Relaxed crystal structures

LiMgCuSn (F-43m), relaxed in HSE06:
{"group": "F-43m", "cell": {"a": 6.444}, "sites": [["Sn", "4a", 0, 0, 0], ["Mg", "4b", 0.5, 0.5, 0.5], ["Cu", "4c", 0.25, 0.25, 0.25], ["Li", "4d", 0.75, 0.75, 0.75]]}

Hf2IrCuSn2 (I-42d), relaxed in HSE06:
{"group": "I-42d", "cell": {"a": 6.261, "c": 12.492}, "sites": [["Cu", "4a", 0, 0, 0], ["Ir", "4b", 0, 0, 0.5], ["Sn", "8d", 0.2426, 0.25, 0.125], ["Hf", "8d", 0.7435, 0.25, 0.125]]}

Cu3Sn2Ge3P6 (I-43m), relaxed in HSE06:
{"group": "I-43m", "cell": {"a": 10.187}, "sites": [["Cu", "12e", 0.1881, 0, 0], ["Ge", "12d", 0.25, 0.5, 0], ["Sn", "8c", 0.2962, 0.2962, 0.2962], ["P", "24g", 0.1207, 0.1207, 0.3546]]}

Cu3Ag3Sn4Ge6P12 (R3m), relaxed in HSE06:
{"group": "R3m", "cell": {"a": 14.665, "c": 9.008}, "sites": [["Cu", "9b", 0.0653, 0.9347, 0.128], ["Ag", "9b", 0.9349, 0.0651, 0.8782], ["Sn", "3a", 0, 0, 0.5726], ["Sn", "9b", 0.8629, 0.1371, 0.1279], ["Ge", "18c", -0.0003, 0.7496, 0.4821], ["P", "9b", 0.0789, 0.9211, 0.3864], ["P", "9b", 0.1593, 0.8407, 0.064], ["P", "18c", 0.7545, 0.9957, 0.7409]]}

Cu3Ag3Sn4Si6P12 (R3m), relaxed in HSE06:
{"group": "R3m", "cell": {"a": 14.473, "c": 8.888}, "sites": [["Cu", "9b", 0.0654, 0.9346, 0.128], ["Ag", "9b", 0.9344, 0.0656, 0.8721], ["Sn", "3a", 0, 0, 0.5745], ["Sn", "9b", 0.8641, 0.1359, 0.1272], ["Si", "18c", -0.0003, 0.7495, 0.4816], ["P", "9b", 0.0812, 0.9188, 0.3909], ["P", "9b", 0.1618, 0.8382, 0.068], ["P", "18c", 0.7513, 0.9972, 0.7355]]}

Cu3Au3Sn4Si6P12 (R3m), relaxed in HSE06:
{"group": "R3m", "cell": {"a": 14.416, "c": 8.849}, "sites": [["Au", "9b", 0.0659, 0.9341, 0.118], ["Cu", "9b", 0.9345, 0.0655, 0.8598], ["Sn", "3a", 0, 0, 0.5974], ["Sn", "9b", 0.8631, 0.1369, 0.1277], ["Si", "18c", 0.0002, 0.7497, 0.5], ["P", "9b", 0.0805, 0.9195, 0.4127], ["P", "9b", 0.1643, 0.8357, 0.0739], ["P", "18c", 0.7579, 0.0018, 0.7546]]}

Cu3Ag3Sn3GeSi6P12 (R3m), relaxed in HSE06:
{"group": "R3m", "cell": {"a": 14.392, "c": 8.871}, "sites": [["Ag", "9b", 0.0653, 0.9347, 0.116], ["Cu", "9b", 0.9378, 0.0622, 0.8504], ["Ge", "3a", 0, 0, 0.5893], ["Sn", "9b", 0.8632, 0.1368, 0.1427], ["Si", "18c", 0.0009, 0.7519, 0.5127], ["P", "9b", 0.0784, 0.9216, 0.4264], ["P", "9b", 0.1659, 0.8341, 0.0883], ["P", "18c", 0.7573, 0.0017, 0.767]]}

Cu3Ag3Sn4Si6P12 (R3m), relaxed in r2SCAN:
{"group": "R3m", "cell": {"a": 14.442, "c": 8.884}, "sites": [["Cu", "9b", 0.0645, 0.9355, 0.128], ["Ag", "9b", 0.9348, 0.0652, 0.8739], ["Sn", "3a", 0, 0, 0.5748], ["Sn", "9b", 0.8648, 0.1352, 0.1265], ["Si", "18c", -0.0005, 0.7493, 0.4803], ["P", "9b", 0.081, 0.919, 0.3886], ["P", "9b", 0.1609, 0.8391, 0.0674], ["P", "18c", 0.7518, 0.9974, 0.7343]]}

Cu3Ag3PbSn3Si6P12 (R3m), relaxed in r2SCAN:
{"group": "R3m", "cell": {"a": 14.474, "c": 8.924}, "sites": [["Cu", "9b", 0.0677, 0.9323, 0.128], ["Ag", "9b", 0.9343, 0.0657, 0.8841], ["Pb", "3a", 0, 0, 0.5833], ["Sn", "9b", 0.8637, 0.1363, 0.1261], ["Si", "18c", 0.0009, 0.75, 0.4788], ["P", "9b", 0.0824, 0.9176, 0.3854], ["P", "9b", 0.1619, 0.8381, 0.0662], ["P", "18c", 0.7525, 0.9975, 0.7328]]}

Cu4SnP10 (R3m), relaxed in HSE06:
{"group": "R3m", "cell": {"a": 7.304, "c": 17.909}, "sites": [["Cu", "3a", 0, 0, 0.25], ["Cu", "9b", 0.1634, 0.8366, 0.4572], ["Sn", "3a", 0, 0, 0.6735], ["P", "3a", 0, 0, 0.1221], ["P", "9b", 0.1634, 0.8366, 0.9604], ["P", "9b", 0.1617, 0.8383, 0.0816], ["P", "9b", 0.8398, 0.1602, 0.9169]]}

Cu3Ag3Sn4Si6P12 (C2), relaxed in HSE06:
{"group": "I2", "cell": {"a": 10.202, "b": 10.292, "c": 10.266, "beta": 89.94}, "sites": [["Cu", "2a", 0, 0.2, 0], ["Ag", "2a", 0, 0.7896, 0], ["Cu", "4c", 0.2112, -0.0128, -0.0006], ["Ag", "4c", 0, -0.0017, 0.1743], ["Sn", "4c", 0.2942, 0.2803, 0.2954], ["Sn", "4c", 0.2952, 0.6922, 0.7012], ["Si", "4c", 0.2513, 0.4831, -0.0004], ["Si", "2b", 0, 0.2344, 0.5], ["Si", "2b", 0, 0.7324, 0.5], ["Si", "4c", 0.5004, -0.0169, 0.2482], ["P", "4c", 0.1222, 0.3523, 0.1228], ["P", "4c", 0.1265, 0.6125, 0.8727], ["P", "4c", 0.3663, 0.1067, 0.1233], ["P", "4c", 0.3661, 0.8609, 0.8779], ["P", "4c", 0.1241, 0.1086, 0.3692], ["P", "4c", 0.8787, 0.8605, 0.3687]]}

Cu2Ag2SnP10 (Cm), relaxed in HSE06:
{"group": "Cm", "cell": {"a": 12.82, "b": 7.321, "c": 7.464, "beta": 125.21}, "sites": [["Cu", "2a", 0.25, 0, 0.75], ["Cu", "2a", 0.629, 0, 0.3727], ["Ag", "4b", 0.3535, 0.2982, 0.3518], ["Sn", "2a", 0.6613, 0, -0.0136], ["P", "2a", 0.1242, 0, 0.3645], ["P", "2a", 0.1266, 0, 0.8892], ["P", "4b", 0.8819, 0.2455, 0.8885], ["P", "2a", 0.243, 0, 0.2444], ["P", "4b", 0.0056, 0.2438, 0.2462], ["P", "2a", 0.7598, 0, 0.7496], ["P", "4b", 0.9958, 0.2344, 0.7547]]}

Cu3AgSnP10 (R3m), relaxed in HSE06:
{"group": "R3m", "cell": {"a": 7.441, "c": 18.193}, "sites": [["Ag", "3a", 0, 0, 0.25], ["Cu", "9b", 0.1542, 0.8458, 0.4594], ["Sn", "3a", 0, 0, 0.6724], ["P", "3a", 0, 0, 0.1181], ["P", "9b", 0.1579, 0.8421, 0.9615], ["P", "9b", 0.1599, 0.8401, 0.0808], ["P", "9b", 0.8415, 0.1585, 0.9178]]}

Cu4SnAs4P6 (R3m), relaxed in r2SCAN:
{"group": "R3m", "cell": {"a": 7.567, "c": 18.439}, "sites": [["Cu", "3a", 0, 0, 0.25], ["Cu", "9b", 0.1473, 0.8527, 0.4608], ["Sn", "3a", 0, 0, 0.6707], ["As", "3a", 0, 0, 0.1248], ["As", "9b", 0.1671, 0.8329, 0.9588], ["P", "9b", 0.166, 0.834, 0.0838], ["P", "9b", 0.8346, 0.1654, 0.9146]]}

Cu2AgSnP7 (P21/m), relaxed in r2SCAN:
{"group": "P2_1/m", "cell": {"a": 6.288, "b": 10.918, "c": 6.194, "beta": 108.15}, "sites": [["Sn", "2e", 0.045, 0.25, 0.3083], ["Ag", "2e", 0.6866, 0.25, 0.9388], ["Cu", "4f", 0.6877, 0.409, 0.3136], ["P", "2e", 0.2841, 0.25, 0.7295], ["P", "4f", 0.1688, 0.4263, 0.8285], ["P", "4f", 0.8014, 0.4108, 0.7027], ["P", "4f", 0.3044, 0.4117, 0.202]]}

Cu2AgSnP7 (P21/m), relaxed in HSE06:
{"group": "P2_1/m", "cell": {"a": 6.327, "b": 10.959, "c": 6.209, "beta": 108.19}, "sites": [["Sn", "2e", 0.0445, 0.25, 0.3076], ["Ag", "2e", 0.6838, 0.25, 0.9342], ["Cu", "4f", 0.685, 0.4113, 0.3144], ["P", "2e", 0.2804, 0.25, 0.7292], ["P", "4f", 0.1663, 0.4242, 0.8303], ["P", "4f", 0.8026, 0.4117, 0.7063], ["P", "4f", 0.2991, 0.4105, 0.2012]]}

Cu2AgSnP7 (P-1), relaxed in HSE06:
{"group": "P-1", "cell": {"a": 6.35, "b": 10.876, "c": 6.257, "alpha": 90.66, "beta": 108.62, "gamma": 89.93}, "sites": [["Sn", "2i", 0.0387, 0.242, 0.2964], ["Cu", "2i", 0.6718, 0.2481, 0.8896], ["Ag", "2i", 0.6874, 0.3921, 0.3008], ["Cu", "2i", 0.6876, 0.0912, 0.3205], ["P", "2i", 0.2896, 0.245, 0.7277], ["P", "2i", 0.1606, 0.4152, 0.8327], ["P", "2i", 0.1663, 0.0731, 0.827], ["P", "2i", 0.7996, 0.405, 0.7225], ["P", "2i", 0.802, 0.0932, 0.7135], ["P", "2i", 0.2826, 0.409, 0.1983], ["P", "2i", 0.3024, 0.0855, 0.1964]]}

Cu2AgSnP7 (P21), relaxed in HSE06:
{"group": "P2_1", "cell": {"a": 6.345, "b": 10.871, "c": 6.25, "beta": 108.49}, "sites": [["Sn", "2a", 0.0403, 0.242, 0.2967], ["Cu", "2a", 0.6727, 0.246, 0.8916], ["Ag", "2a", 0.6843, 0.3871, 0.3027], ["Cu", "2a", 0.6913, 0.0901, 0.3177], ["P", "2a", 0.2903, 0.2521, 0.7272], ["P", "2a", 0.1603, 0.424, 0.8272], ["P", "2a", 0.167, 0.0814, 0.8305], ["P", "2a", 0.7992, 0.4044, 0.7236], ["P", "2a", 0.8026, 0.0927, 0.7124], ["P", "2a", 0.2811, 0.4103, 0.1937], ["P", "2a", 0.3046, 0.0864, 0.199]]}
